Relaxed point defects in NaH2PO4 (P21/c)

Each is one defect in a periodic cell, named by the atoms that it adds and removes. Nearby atoms may have rearranged, and its site needn't be the most stable one. Unless it was free, the lattice is the bulk crystal's, which may come from another functional.

One interstitial Na atom (H16Na9O32P8), relaxed in r2SCAN with the lattice free:
65
Lattice="-6.862 -0.0033 -0.0336 -6.5425 -0.0088 -7.6397 -13.7293 -13.5399 -0.0829" pbc="T T T"
O -24.469 -11.521 -7.561
Na -14.359 -5.615 -7.634
O -9.277 -2.067 -7.635
H -17.186 -10.022 -7.536
O -16.98 -9.032 -7.527
O -14.78 -7.862 -7.494
O -16.576 -4.72 -7.519
H -16.418 -3.734 -7.518
P -14.691 -1.689 -7.447
O -13.932 -3.074 -7.16
P -15.718 -8.64 -6.613
H -13.121 -2.998 -6.568
H -10.252 -1.328 -6.559
H -20.31 -13.044 -6.513
O -19.808 -12.168 -6.497
O -7.59 -0.673 -6.321
Na -22.859 -12.093 -5.897
O -15.2 -9.868 -5.915
O -10.833 -0.843 -5.899
Na -11.004 -5.555 -5.59
O -16.335 -7.627 -5.55
O -11.981 -3.083 -5.364
O -14.184 -5.648 -5.297
H -13.575 -6.464 -5.15
O -12.516 -7.492 -5.109
H -20.75 -9.824 -4.974
H -16.868 -8.106 -4.861
P -11.375 -1.812 -4.771
H -13.292 -3.434 -4.545
O -19.92 -9.871 -4.4
O -9.427 -4.821 -4.054
P -12.396 -8.491 -3.976
P -14.784 -4.982 -4.01
O -7.329 -3.489 -4.04
Na -7.827 -1.169 -3.976
H -9.89 -3.214 -3.941
O -10.058 -2.225 -3.949
O -21.845 -12.485 -3.757
Na -19.493 -12.204 -3.795
O -5.397 -1.009 -3.821
O -17.185 -11.313 -3.719
H -17.4 -10.327 -3.701
O -17.818 -8.819 -3.644
P -15.914 -11.718 -2.822
H -13.512 -7.024 -2.757
O -13.175 -7.977 -2.699
O -14.287 -5.646 -2.74
H -10.078 -5.603 -2.728
O -15.389 -10.504 -2.107
Na -16.169 -8.291 -2.01
O -10.481 -6.093 -1.955
O -16.517 -12.759 -1.779
Na -6.767 -3.402 -1.813
Na -4.094 -1.373 -1.758
O -11.523 -3.785 -1.68
O -19.579 -12.887 -1.282
H -14.005 -10.509 -1.21
O -7.523 -1.232 -1.198
H -6.885 -0.423 -1.161
H -17.042 -12.283 -1.075
P -11.186 -5.057 -0.964
O -13.135 -10.437 -0.706
P -12.524 -11.809 -0.201
O -12.256 -5.814 -0.214
Na -12.74 -8.136 -0.088
